Relaxed surfaces of SiC (P63mc)

Miller indices refer to the conventional cell with roughly a = 3.1 Å, c = 5.0 Å. A slab's termination, or an adsorbate's site, needn't be the most stable one. Unless it was free, the lattice is the bulk crystal's, which may come from another functional.

A (11-20) slab (12 C and 12 Si atoms), relaxed in r2SCAN:
24
Lattice="5.0481 0 0 0 5.3267 0 0 0 21.4085" pbc="T T F"
C 4.348 1.798 6.9
C 1.824 3.529 6.9
Si 2.616 1.946 7.073
Si 0.092 3.381 7.073
Si 5.037 0.883 8.349
Si 2.513 4.444 8.349
C 1.878 0.871 8.38
C 4.402 4.455 8.38
Si 2.53 1.78 9.944
C 4.427 1.769 9.934
Si 0.006 3.547 9.944
C 1.903 3.558 9.934
Si 0.006 0.884 11.464
C 1.903 0.894 11.474
Si 2.53 4.443 11.464
C 4.427 4.432 11.474
C 4.402 1.792 13.028
C 1.878 3.535 13.028
Si 2.513 1.78 13.059
Si 5.037 3.546 13.059
Si 0.092 0.717 14.335
Si 2.616 4.61 14.335
C 1.824 0.866 14.508
C 4.348 4.461 14.508

A (11-20) slab with H added as an adsorbate (24 C, 1 H and 24 Si atoms, net moment 1 μB), relaxed in r2SCAN with the first 24 atoms held:
49
Lattice="5.0481 5.3267 0 -5.0481 5.3267 0 0 0 21.4085" pbc="T T F"
C -0.7 1.798 5.65
C -3.224 3.529 5.65
C 1.824 3.529 5.65
C -0.7 7.124 5.65
Si 0.092 3.381 5.823
Si -2.432 7.273 5.823
Si 2.616 7.273 5.823
Si 0.092 8.707 5.823
Si -0.011 0.883 7.099
Si -2.535 4.444 7.099
Si 2.513 4.444 7.099
C -0.647 4.455 7.13
C -3.171 6.198 7.13
Si -0.011 6.21 7.099
C 1.878 6.198 7.13
C -0.647 9.782 7.13
C -0.621 1.769 8.684
Si 0.006 3.547 8.694
C -3.145 3.558 8.684
C 1.903 3.558 8.684
Si -2.518 7.106 8.694
C -0.621 7.096 8.684
Si 2.53 7.106 8.694
Si 0.006 8.874 8.694
Si -0.008 0.889 10.235
Si -2.513 4.443 10.205
C -0.618 4.437 10.223
Si 2.533 4.445 10.216
C -3.152 6.213 10.232
Si 0.011 6.213 10.213
C 1.905 6.226 10.225
C -0.623 9.761 10.218
C -0.631 1.788 11.776
Si -0.009 3.537 11.804
C 1.881 3.53 11.78
C -3.174 3.552 11.767
Si -2.527 7.11 11.767
C -0.643 7.125 11.773
Si 2.533 7.117 11.801
Si -0.016 8.894 11.807
Si -2.41 4.58 13.065
Si 2.633 4.602 13.097
Si 0.113 6.048 13.069
C 1.838 6.196 13.24
C -0.682 9.813 13.224
Si -0.037 0.859 13.335
C -0.685 4.467 13.26
C -3.191 6.209 13.317
H -2.763 6.718 14.187

A (11-20) slab with H added as an adsorbate (24 C, 1 H and 24 Si atoms, net moment 1 μB), relaxed in r2SCAN with the first 24 atoms held:
49
Lattice="5.0481 5.3267 0 -5.0481 5.3267 0 0 0 21.4085" pbc="T T F"
C -0.7 1.798 5.65
C -3.224 3.529 5.65
C 1.824 3.529 5.65
C -0.7 7.124 5.65
Si 0.092 3.381 5.823
Si -2.432 7.273 5.823
Si 2.616 7.273 5.823
Si 0.092 8.707 5.823
Si -0.011 0.883 7.099
Si -2.535 4.444 7.099
Si 2.513 4.444 7.099
C -0.647 4.455 7.13
C -3.171 6.198 7.13
Si -0.011 6.21 7.099
C 1.878 6.198 7.13
C -0.647 9.782 7.13
C -0.621 1.769 8.684
Si 0.006 3.547 8.694
C -3.145 3.558 8.684
C 1.903 3.558 8.684
Si -2.518 7.106 8.694
C -0.621 7.096 8.684
Si 2.53 7.106 8.694
Si 0.006 8.874 8.694
Si 0.008 0.885 10.207
Si -2.515 4.441 10.214
C -0.62 4.43 10.222
Si 2.515 4.435 10.238
C -3.144 6.217 10.224
Si 0.009 6.208 10.214
C 1.902 6.218 10.218
C -0.628 9.768 10.224
C -0.652 1.789 11.764
C -3.168 3.526 11.776
Si 0.006 3.547 11.801
C 1.89 3.544 11.784
Si -2.532 7.121 11.801
C -0.645 7.119 11.775
Si 2.504 7.083 11.813
Si 0 8.861 11.767
Si 0.117 0.767 13.072
Si -2.417 4.6 13.076
Si 0.108 6.056 13.097
C -0.691 4.464 13.241
C 1.838 6.17 13.236
C -0.726 9.836 13.186
C -3.208 6.184 13.251
Si 2.476 4.463 13.356
H 2.082 3.726 14.58

A (11-20) slab (24 C and 24 Si atoms), relaxed in HSE06+D4 with the first 24 atoms held:
48
Lattice="5.0481 5.3267 0 -5.0481 5.3267 0 0 0 21.4085" pbc="T T F"
C -0.7 1.798 5.65
C -3.224 3.529 5.65
C 1.824 3.529 5.65
C -0.7 7.124 5.65
Si 0.092 3.381 5.823
Si -2.432 7.273 5.823
Si 2.616 7.273 5.823
Si 0.092 8.707 5.823
Si -0.011 0.883 7.099
Si -2.535 4.444 7.099
Si 2.513 4.444 7.099
C -0.647 4.455 7.13
C -3.171 6.198 7.13
Si -0.011 6.21 7.099
C 1.878 6.198 7.13
C -0.647 9.782 7.13
C -0.621 1.769 8.684
Si 0.006 3.547 8.694
C -3.145 3.558 8.684
C 1.903 3.558 8.684
Si -2.518 7.106 8.694
C -0.621 7.096 8.684
Si 2.53 7.106 8.694
Si 0.006 8.874 8.694
Si 0.008 0.881 10.199
Si -2.516 4.445 10.199
C -0.622 4.436 10.209
Si 2.532 4.445 10.199
C -3.147 6.217 10.209
Si 0.008 6.208 10.199
C 1.902 6.217 10.209
C -0.622 9.763 10.209
C -0.648 1.795 11.751
C -3.172 3.532 11.751
Si -0.011 3.545 11.78
C 1.876 3.532 11.751
Si -2.535 7.108 11.78
C -0.648 7.122 11.751
Si 2.513 7.108 11.78
Si -0.011 8.872 11.78
Si 0.097 0.708 13.035
Si -2.427 4.618 13.035
Si 2.621 4.618 13.035
Si 0.097 6.035 13.035
C -0.701 4.461 13.224
C -3.225 6.192 13.224
C 1.823 6.192 13.224
C -0.701 9.788 13.224

A (11-20) slab with H added as an adsorbate (24 C, 1 H and 24 Si atoms, net moment 1 μB), relaxed in HSE06+D4 with the first 24 atoms held:
49
Lattice="5.0481 5.3267 0 -5.0481 5.3267 0 0 0 21.4085" pbc="T T F"
C -0.7 1.798 5.65
C -3.224 3.529 5.65
C 1.824 3.529 5.65
C -0.7 7.124 5.65
Si 0.092 3.381 5.823
Si -2.432 7.273 5.823
Si 2.616 7.273 5.823
Si 0.092 8.707 5.823
Si -0.011 0.883 7.099
Si -2.535 4.444 7.099
Si 2.513 4.444 7.099
C -0.647 4.455 7.13
C -3.171 6.198 7.13
Si -0.011 6.21 7.099
C 1.878 6.198 7.13
C -0.647 9.782 7.13
C -0.621 1.769 8.684
Si 0.006 3.547 8.694
C -3.145 3.558 8.684
C 1.903 3.558 8.684
Si -2.518 7.106 8.694
C -0.621 7.096 8.684
Si 2.53 7.106 8.694
Si 0.006 8.874 8.694
Si -0.007 0.886 10.22
Si -2.511 4.446 10.19
C -0.619 4.442 10.207
Si 2.535 4.448 10.2
C -3.154 6.209 10.217
Si 0.013 6.212 10.197
C 1.904 6.222 10.21
C -0.624 9.766 10.203
C -0.633 1.792 11.747
C -3.176 3.55 11.739
Si -2.526 7.113 11.738
C -0.644 7.129 11.746
Si -0.009 3.536 11.774
C 1.879 3.529 11.752
Si 2.534 7.119 11.772
Si -0.017 8.895 11.778
Si -2.404 4.59 13.013
Si 2.639 4.613 13.043
Si 0.118 6.039 13.018
C -0.686 4.467 13.225
C 1.837 6.198 13.207
C -0.684 9.812 13.192
Si -0.037 0.857 13.295
C -3.192 6.209 13.279
H -2.767 6.714 14.152
